Relaxed structures: Immm V3B4(001) on Fm-3m TiN(100)

1 cell of V3B4(001) on 1 of TiN(100), with [010] along [011]; the film is strained by +0.9% and −1.0% in the plane and +0.2% along its normal. The learned potential PET-MAD placed the film on the substrate, for up to three pairs of terminations. DFT then relaxed up to 6 Å on each side of the interface, with the rest of the substrate held and the rest of the film rigid, and the same atoms of each slab alone.

The interface (8 B, 6 N, 6 Ti and 6 V atoms), relaxed in r2SCAN+rVV10:
26
Lattice="2.9929 0 0 0 2.9929 0 0 0 38.4" pbc="T T F"
N 0.001 2.993 7.274
Ti 1.496 1.494 7.456
N 1.496 1.495 9.437
Ti 2.991 2.991 9.457
Ti 1.494 1.496 11.537
N 2.992 2.992 11.567
Ti 2.991 2.992 13.638
N 1.495 1.496 13.664
Ti 1.495 1.496 15.77
N 2.992 2.993 15.787
N 1.496 1.496 17.826
Ti 2.992 0 17.943
V 1.496 1.496 19.799
B 2.993 0 20.415
B 2.993 1.496 21.368
V 1.496 0 22.235
B 0 1.496 23.097
B 0 0 24.022
V 1.496 1.497 24.703
V 2.992 0 26.341
B 1.496 1.496 27.018
B 1.495 2.992 27.948
V 0 1.496 28.78
B 1.494 0 29.679
B 1.494 1.494 30.645
V 2.99 0 31.167

The strained slab of Immm V3B4(001) alone (8 B and 6 V atoms), relaxed in r2SCAN+rVV10:
14
Lattice="2.9929 0 0 0 2.9929 0 0 0 25.6" pbc="T T F"
V 1.499 1.497 7.108
B 0.003 0 7.708
B 0.003 1.497 8.622
V 1.499 0.001 9.522
B 0.003 1.497 10.373
B 0.003 0.001 11.301
V 1.499 1.497 11.979
V 0.002 0 13.617
B 1.498 1.496 14.294
B 1.498 2.993 15.224
V 0.003 1.497 16.056
B 1.497 0 16.954
B 1.497 1.494 17.921
V 0 0 18.443
